Relaxed structures: Pnnm NiSb2(110) on I41/a BaWO4(001)

2 cells of NiSb2(110) on 2 of BaWO4(001), with [001] along [110]; the film is strained by +3.1% and −2.6% in the plane and −0.2% along its normal. The learned potential PET-MAD placed the film on the substrate, for up to three pairs of terminations. DFT then relaxed up to 6 Å on each side of the interface, with the rest of the substrate held and the rest of the film rigid, and the same atoms of each slab alone.

The interface (12 Ba, 12 Ni, 48 O, 24 Sb and 12 W atoms), relaxed in r2SCAN+rVV10:
108
Lattice="5.609 5.609 0 -5.609 5.609 0 0 0 43.2" pbc="T T F"
O -1.224 2.014 6.589
O 1.208 3.602 6.588
O -1.224 7.623 6.589
O 1.208 9.211 6.588
Ba -2.804 5.607 7.509
Ba 2.805 5.607 7.509
W -0.004 2.802 7.593
W -0.004 8.411 7.593
O 0.81 1.493 8.528
O -0.814 4.106 8.539
O 0.81 7.102 8.528
O -0.814 9.715 8.539
O -3.533 4.098 9.663
O 2.076 4.098 9.663
O -2.076 7.116 9.664
O 3.533 7.116 9.664
Ba 0.001 0 10.65
W -2.804 2.803 10.652
Ba 0.001 5.609 10.65
W -2.804 8.412 10.652
O 1.509 2.088 11.65
O -1.509 3.521 11.65
O 1.509 7.697 11.65
O -1.509 9.13 11.65
O -4.1 4.892 12.79
O 1.509 4.892 12.79
O -1.509 6.326 12.79
O 4.1 6.326 12.79
Ba 0 2.804 13.79
W -2.804 5.609 13.79
W 2.804 5.609 13.79
Ba 0 8.414 13.79
O -2.088 4.314 14.79
O 3.521 4.314 14.79
O -3.521 6.904 14.79
O 2.088 6.904 14.79
O -0.717 1.295 15.93
O 0.717 4.314 15.93
O -0.717 6.904 15.93
O 0.717 9.923 15.93
W 0 0 16.93
Ba -2.804 2.804 16.93
Ba 2.804 2.804 16.93
W 0 5.609 16.93
O -1.295 4.892 17.93
O 4.314 4.892 17.93
O -4.314 6.326 17.93
O 1.295 6.326 17.93
O -1.295 2.088 19.07
O 1.295 3.521 19.07
O -1.295 7.697 19.07
O 1.295 9.13 19.07
Ba -2.788 5.662 20.027
W -0.001 2.79 20.074
Ba 2.774 5.575 20.082
W -0.003 8.428 20.073
O 0.7 7.097 21.04
O 0.682 1.5 21.104
O -0.724 4.085 21.061
O -0.826 9.678 21.06
O -3.774 4.053 21.783
O 3.454 7.047 22.242
O -1.999 7.078 22.22
O 1.985 3.926 22.447
W 2.622 8.511 22.91
Ba 0.044 5.631 23.245
Ba 5.444 5.455 23.254
W -2.833 8.194 23.329
O -1.85 3.877 23.841
O 1.29 8.028 23.957
O -3.951 7.193 24.31
O -1.606 8.902 24.416
Sb 2.393 5.627 26.013
Sb -0.462 2.828 26.157
Ni -4.298 6.708 26.438
Ni -1.488 9.446 26.444
Ni -0.052 5.25 26.659
Ni 2.729 8.052 26.704
Sb -2.561 4.948 26.836
Sb 0.264 7.716 26.925
Sb -2.958 8.152 28.018
Sb -0.16 10.938 27.952
Sb 0.697 4.461 28.875
Sb 3.51 7.264 28.875
Sb -2.607 4.96 29.78
Sb 0.201 7.756 29.834
Ni -2.277 7.433 30.391
Ni 0.525 10.244 30.364
Ni -0.876 3.229 30.478
Ni 1.937 6.028 30.475
Sb 0.853 1.505 30.968
Sb 3.657 4.31 30.968
Sb 0.391 4.766 32.055
Sb 3.196 7.57 32.055
Sb -1.543 6.699 32.799
Sb 1.262 9.504 32.799
Sb 0.764 1.595 33.846
Sb 3.568 4.4 33.846
Ni 1.099 4.064 34.311
Ni 3.904 6.869 34.311
Ni -3.127 5.479 34.402
Ni -0.323 8.283 34.402
Sb -1.313 3.668 35.218
Sb 1.492 6.473 35.218
Sb -1.993 7.147 36.004
Sb 0.811 9.951 36.004
Sb 1.519 3.629 36.727
Sb 4.323 6.433 36.727

The strained slab of Pnnm NiSb2(110) alone (12 Ni and 24 Sb atoms), relaxed in r2SCAN+rVV10:
36
Lattice="5.609 5.609 0 -5.609 5.609 0 0 0 24" pbc="T T F"
Sb -0.535 2.78 6.631
Sb 2.27 5.584 6.631
Ni -0.176 5.225 7.243
Ni 2.629 8.03 7.243
Ni -4.452 6.698 7.301
Ni -1.648 9.503 7.301
Sb -2.678 4.923 7.46
Sb 0.126 7.728 7.46
Sb 2.517 2.533 8.728
Sb 5.322 5.338 8.728
Sb 0.552 4.498 9.483
Sb 3.357 7.303 9.483
Sb -2.724 4.972 10.428
Sb 0.08 7.776 10.428
Ni -0.997 3.243 11.109
Ni 1.808 6.047 11.109
Ni -2.388 7.441 11.064
Ni 0.417 10.245 11.064
Sb 0.735 1.515 11.619
Sb 3.54 4.319 11.619
Sb 0.274 4.775 12.706
Sb 3.078 7.58 12.706
Sb -1.66 6.709 13.45
Sb 1.144 9.514 13.45
Sb 0.647 1.605 14.497
Sb 3.451 4.41 14.497
Ni 0.982 4.074 14.962
Ni 3.786 6.879 14.962
Ni -3.245 5.488 15.053
Ni -0.44 8.293 15.053
Sb -1.43 3.678 15.869
Sb 1.374 6.482 15.869
Sb -2.111 7.157 16.655
Sb 0.694 9.961 16.655
Sb 1.401 3.639 17.378
Sb 4.206 6.443 17.378

The interface (12 Ba, 12 Ni, 48 O, 24 Sb and 12 W atoms), relaxed in r2SCAN+rVV10:
108
Lattice="5.609 5.609 0 -5.609 5.609 0 0 0 44.8" pbc="T T F"
O -1.224 2.014 7.248
O 1.208 3.602 7.247
O -1.224 7.623 7.248
O 1.208 9.211 7.247
Ba -2.804 5.607 8.168
Ba 2.805 5.607 8.168
W -0.004 2.802 8.253
W -0.004 8.411 8.253
O 0.81 1.493 9.187
O -0.814 4.106 9.198
O 0.81 7.102 9.187
O -0.814 9.715 9.198
O -3.533 4.098 10.322
O 2.076 4.098 10.322
O -2.076 7.116 10.323
O 3.533 7.116 10.323
Ba 0.001 0 11.31
W -2.804 2.803 11.312
Ba 0.001 5.609 11.31
W -2.804 8.412 11.312
O 1.509 2.088 12.309
O -1.509 3.521 12.309
O 1.509 7.697 12.309
O -1.509 9.13 12.309
O -4.1 4.892 13.449
O 1.509 4.892 13.449
O -1.509 6.326 13.449
O 4.1 6.326 13.449
Ba 0 2.804 14.449
W -2.804 5.609 14.449
W 2.804 5.609 14.449
Ba 0 8.414 14.449
O -2.088 4.314 15.449
O 3.521 4.314 15.449
O -3.521 6.904 15.449
O 2.088 6.904 15.449
O -0.717 1.295 16.589
O 0.717 4.314 16.589
O -0.717 6.904 16.589
O 0.717 9.923 16.589
W 0 0 17.589
Ba -2.804 2.804 17.589
Ba 2.804 2.804 17.589
W 0 5.609 17.589
O -1.295 4.892 18.589
O 4.314 4.892 18.589
O -4.314 6.326 18.589
O 1.295 6.326 18.589
O -1.295 2.088 19.729
O 1.295 3.521 19.729
O -1.295 7.697 19.729
O 1.295 9.13 19.729
W -0.002 2.81 20.731
Ba -2.792 5.612 20.717
Ba 2.791 5.612 20.72
W 0.001 8.41 20.726
O 0.75 1.524 21.717
O -0.716 4.108 21.73
O 0.724 7.117 21.725
O -0.753 9.699 21.706
O -3.625 4.09 22.788
O -2.004 7.106 22.828
O 3.641 7.163 22.798
O 2.014 4.124 22.859
W -2.784 2.835 23.763
W -2.809 8.402 23.786
Ba -0.025 11.189 23.783
Ba 0.02 5.649 23.912
O 1.577 2.004 24.797
O -1.594 3.666 24.784
O 1.632 7.636 24.781
O -1.581 9.152 24.807
Sb -0.812 1.365 27.036
Sb -4.226 4.806 27.04
Sb 0.895 3.703 27.647
Sb -1.876 6.502 27.647
Sb 1.287 6.872 28.444
Sb -1.512 9.688 28.53
Ni 0.93 9.317 29.247
Ni -0.488 5.108 29.309
Ni 3.73 6.518 29.263
Ni -3.229 7.976 29.316
Sb -2.237 3.353 29.734
Sb -5 6.202 29.69
Sb 1.001 3.816 30.86
Sb -1.782 6.595 30.863
Sb 2.972 5.772 31.514
Sb 0.181 8.568 31.506
Sb -2.183 3.403 32.636
Sb -4.988 6.208 32.636
Ni 0.296 3.079 33.208
Ni -2.508 5.884 33.208
Ni 1.683 7.279 33.167
Ni -1.121 10.083 33.167
Sb -0.032 5.557 33.881
Sb -2.837 8.361 33.881
Sb 3.233 6.021 34.801
Sb 0.428 8.825 34.801
Sb -0.432 2.35 35.528
Sb -3.237 5.154 35.528
Sb -0.002 5.588 36.78
Sb -2.807 8.393 36.78
Ni -1.771 3.816 36.95
Ni -4.576 6.62 36.95
Ni 2.52 5.303 37.044
Ni -0.285 8.108 37.044
Sb 2.158 7.745 37.648
Sb -0.647 10.55 37.648

The strained slab of Pnnm NiSb2(110) alone (12 Ni and 24 Sb atoms), relaxed in r2SCAN+rVV10:
36
Lattice="5.609 5.609 0 -5.609 5.609 0 0 0 24" pbc="T T F"
Sb -0.796 1.335 6.668
Sb -4.271 4.809 6.668
Sb 0.924 3.695 7.39
Sb -1.91 6.528 7.39
Sb 1.308 6.913 8.156
Sb -1.5 9.715 8.281
Ni 3.765 6.558 8.946
Ni 0.952 9.371 8.946
Ni -0.461 5.144 8.996
Ni -3.206 8.008 9.067
Sb -2.214 3.392 9.413
Sb -4.968 6.246 9.375
Sb 1.04 3.878 10.575
Sb -1.727 6.645 10.576
Sb 3.017 5.833 11.214
Sb 0.225 8.624 11.214
Sb -2.139 3.461 12.339
Sb -4.943 6.266 12.339
Ni 0.341 3.137 12.911
Ni 4.532 4.532 12.87
Ni -2.464 5.942 12.911
Ni 1.728 7.337 12.87
Sb 0.012 5.615 13.584
Sb -2.792 8.419 13.584
Sb 3.277 6.079 14.504
Sb 0.473 8.883 14.504
Sb -0.388 2.407 15.231
Sb -3.192 5.212 15.231
Sb 0.043 5.646 16.483
Sb -2.762 8.451 16.483
Ni -1.727 3.873 16.653
Ni 2.564 5.361 16.747
Ni -4.531 6.678 16.653
Ni -0.24 8.165 16.747
Sb 2.202 7.803 17.351
Sb -0.602 10.607 17.351

The interface (12 Ba, 12 Ni, 48 O, 24 Sb and 12 W atoms), relaxed in r2SCAN+rVV10:
108
Lattice="5.609 5.609 0 -5.609 5.609 0 0 0 44.8" pbc="T T F"
O -1.224 2.014 7.217
O 1.208 3.602 7.216
O -1.224 7.623 7.217
O 1.208 9.211 7.216
Ba -2.804 5.607 8.137
Ba 2.805 5.607 8.137
W -0.004 2.802 8.221
W -0.004 8.411 8.221
O 0.81 1.493 9.156
O -0.814 4.106 9.167
O 0.81 7.102 9.156
O -0.814 9.715 9.167
O -3.533 4.098 10.291
O 2.076 4.098 10.291
O -2.076 7.116 10.292
O 3.533 7.116 10.292
Ba 0.001 0 11.278
W -2.804 2.803 11.28
Ba 0.001 5.609 11.278
W -2.804 8.412 11.28
O 1.509 2.088 12.278
O -1.509 3.521 12.278
O 1.509 7.697 12.278
O -1.509 9.13 12.278
O -4.1 4.892 13.418
O 1.509 4.892 13.418
O -1.509 6.326 13.418
O 4.1 6.326 13.418
Ba 0 2.804 14.418
W -2.804 5.609 14.418
W 2.804 5.609 14.418
Ba 0 8.414 14.418
O -2.088 4.314 15.418
O 3.521 4.314 15.418
O -3.521 6.904 15.418
O 2.088 6.904 15.418
O -0.717 1.295 16.558
O 0.717 4.314 16.558
O -0.717 6.904 16.558
O 0.717 9.923 16.558
W 0 0 17.558
Ba -2.804 2.804 17.558
Ba 2.804 2.804 17.558
W 0 5.609 17.558
O -1.295 4.892 18.558
O 4.314 4.892 18.558
O -4.314 6.326 18.558
O 1.295 6.326 18.558
O -1.295 2.088 19.698
O 1.295 3.521 19.698
O -1.295 7.697 19.698
O 1.295 9.13 19.698
W -0.003 2.81 20.697
Ba -2.797 5.624 20.693
Ba 2.787 5.59 20.671
W -0.001 8.42 20.7
O 0.759 1.542 21.699
O -0.71 4.12 21.684
O 0.731 7.14 21.706
O -0.727 9.715 21.693
O 3.614 7.14 22.637
O -3.591 4.142 22.805
O -1.996 7.127 22.822
O 2.053 4.148 22.853
W 2.826 8.387 23.66
Ba 0.003 0.076 23.813
W -2.738 8.454 23.783
Ba 0.001 5.595 23.882
O -1.485 3.431 24.664
O 1.657 7.548 24.695
O -1.481 9.204 24.767
O 1.662 2.096 24.855
Sb -3.869 4.607 26.806
Sb 3.548 6.566 27.027
Sb -0.879 4.977 27.521
Sb 1.924 2.21 27.63
Ni 1.728 4.751 28.204
Ni 0.238 0.405 28.284
Ni -1.297 7.359 28.277
Ni -2.588 3.16 28.358
Sb 4.187 4.193 28.714
Sb 1.14 7.185 28.739
Sb -1.004 1.967 29.897
Sb -3.87 4.719 29.917
Sb 0.939 3.958 30.49
Sb -1.947 6.689 30.547
Sb 4.136 4.357 31.63
Sb 1.338 7.155 31.637
Ni 2.399 2.608 32.197
Ni -0.405 5.412 32.197
Ni 3.8 6.816 32.198
Ni 0.996 9.621 32.198
Sb 0.669 0.879 32.833
Sb -2.136 3.684 32.833
Sb 1.109 4.122 33.837
Sb -1.696 6.926 33.837
Sb 3.05 6.061 34.498
Sb 0.245 8.866 34.498
Sb 0.7 0.908 35.749
Sb -2.105 3.713 35.749
Ni 0.388 3.398 36.066
Ni 4.55 4.757 36.056
Ni -2.417 6.202 36.066
Ni 1.745 7.561 36.056
Sb 2.836 3.034 36.951
Sb 0.031 5.838 36.951
Sb 3.072 6.085 37.659
Sb 0.267 8.889 37.659

The strained slab of Pnnm NiSb2(110) alone (12 Ni and 24 Sb atoms), relaxed in r2SCAN+rVV10:
36
Lattice="5.609 5.609 0 -5.609 5.609 0 0 0 24" pbc="T T F"
Sb -3.896 4.755 6.578
Sb 3.564 6.604 6.853
Sb 1.98 2.216 7.398
Sb -0.821 5.019 7.401
Ni 1.765 4.804 8.045
Ni 0.219 0.463 8.138
Ni -2.577 3.26 8.138
Ni -1.252 7.396 8.125
Sb 4.205 4.228 8.569
Sb 1.189 7.245 8.569
Sb -1 2.041 9.711
Sb -3.867 4.783 9.725
Sb 0.969 4.009 10.313
Sb -1.919 6.729 10.382
Sb 4.165 4.409 11.466
Sb 1.368 7.206 11.466
Ni 2.428 2.663 12.02
Ni -0.376 5.467 12.02
Ni 3.829 6.871 12.021
Ni 1.025 9.676 12.021
Sb 0.698 0.934 12.656
Sb -2.107 3.738 12.656
Sb 1.138 4.177 13.66
Sb -1.667 6.981 13.66
Sb 3.079 6.116 14.322
Sb 0.274 8.921 14.322
Sb 0.729 0.963 15.572
Sb -2.076 3.767 15.572
Ni 0.417 3.452 15.889
Ni 4.579 4.811 15.879
Ni -2.388 6.257 15.889
Ni 1.774 7.616 15.879
Sb 2.865 3.088 16.774
Sb 0.06 5.893 16.774
Sb 3.101 6.139 17.482
Sb 0.296 8.944 17.482
